Relaxed surfaces of ScPdB3 (Cmcm)

Miller indices refer to the conventional cell with roughly a = 3.4 Å, b = 18.5 Å, c = 3.1 Å. A slab's termination, or an adsorbate's site, needn't be the most stable one. Unless it was free, the lattice is the bulk crystal's, which may come from another functional.

A (010) slab (6 B, 2 Pd and 2 Sc atoms), relaxed in RPBE:
10
Lattice="3.1526 0 0 0 3.5086 0 0 0 22.5582" pbc="T T F"
Pd 2.364 0 7.564
B 0.788 1.754 8.138
B 2.364 1.754 8.995
Sc 0.788 0 9.924
B 2.364 1.754 10.824
B 0.788 1.754 11.734
Sc 2.364 0 12.634
B 0.788 1.754 13.563
B 2.364 1.754 14.421
Pd 0.788 0 14.995

A (010) slab with H added as an adsorbate (24 B, 1 H, 8 Pd and 8 Sc atoms), relaxed in RPBE with the first 20 atoms held:
41
Lattice="0 7.0172 0 -6.3051 -3.5086 0 0 0 22.5582" pbc="T T F"
Pd -3.941 0 6.314
Pd -0.788 0 6.314
Pd -3.941 3.509 6.314
Pd -0.788 3.509 6.314
B -5.517 -1.754 6.888
B -5.517 1.754 6.888
B -2.364 1.754 6.888
B -2.364 5.263 6.888
B -3.941 -1.754 7.745
B -3.941 1.754 7.745
B -0.788 1.754 7.745
B -0.788 5.263 7.745
Sc -5.517 0 8.674
Sc -2.364 0 8.674
Sc -5.517 3.509 8.674
Sc -2.364 3.509 8.674
B -3.941 -1.754 9.574
B -3.941 1.754 9.574
B -0.788 1.754 9.574
B -0.788 5.263 9.574
B -5.513 -1.754 10.5
B -5.513 1.754 10.477
B -2.368 1.754 10.477
B -2.369 5.263 10.501
Sc -3.941 -0.013 11.388
Sc -0.788 0 11.378
Sc -3.941 3.522 11.388
Sc -0.788 3.509 11.378
B -5.52 -1.754 12.335
B -5.503 1.754 12.278
B -2.379 1.754 12.279
B -2.361 5.263 12.336
B -3.941 1.754 13.127
B -0.779 1.754 13.192
B -0.797 5.263 13.192
B -3.941 -1.754 13.255
Pd -5.578 0.088 13.752
Pd -2.302 0.089 13.752
Pd -5.578 3.42 13.752
Pd -2.302 3.42 13.752
H -3.941 -1.754 14.514

A (010) slab with OH added as an adsorbate (24 B, 1 H, 1 O, 8 Pd and 8 Sc atoms), relaxed in RPBE with the first 20 atoms held:
42
Lattice="0 7.0172 0 -6.3051 -3.5086 0 0 0 22.5582" pbc="T T F"
Pd -3.941 0 6.314
Pd -0.788 0 6.314
Pd -3.941 3.509 6.314
Pd -0.788 3.509 6.314
B -5.517 -1.754 6.888
B -5.517 1.754 6.888
B -2.364 1.754 6.888
B -2.364 5.263 6.888
B -3.941 -1.754 7.745
B -3.941 1.754 7.745
B -0.788 1.754 7.745
B -0.788 5.263 7.745
Sc -5.517 0 8.674
Sc -2.364 0 8.674
Sc -5.517 3.509 8.674
Sc -2.364 3.509 8.674
B -3.941 -1.754 9.574
B -3.941 1.754 9.574
B -0.788 1.754 9.574
B -0.788 5.263 9.574
B -5.508 -1.754 10.511
B -5.513 1.754 10.472
B -2.37 1.754 10.465
B -2.376 5.263 10.515
Sc -3.939 -0.017 11.384
Sc -0.784 -0.004 11.367
Sc -3.939 3.526 11.384
Sc -0.784 3.513 11.367
B -5.483 1.754 12.245
B -2.382 1.754 12.229
B -5.507 -1.754 12.364
B -2.373 5.263 12.385
B -3.934 1.754 13.106
B -0.752 1.755 13.196
B -0.828 5.264 13.24
B -3.951 -1.755 13.31
Pd -2.227 0.176 13.738
Pd -2.229 3.332 13.738
Pd -5.634 0.191 13.762
Pd -5.632 3.317 13.763
O -4.116 -1.754 14.777
H -3.267 -1.753 15.263
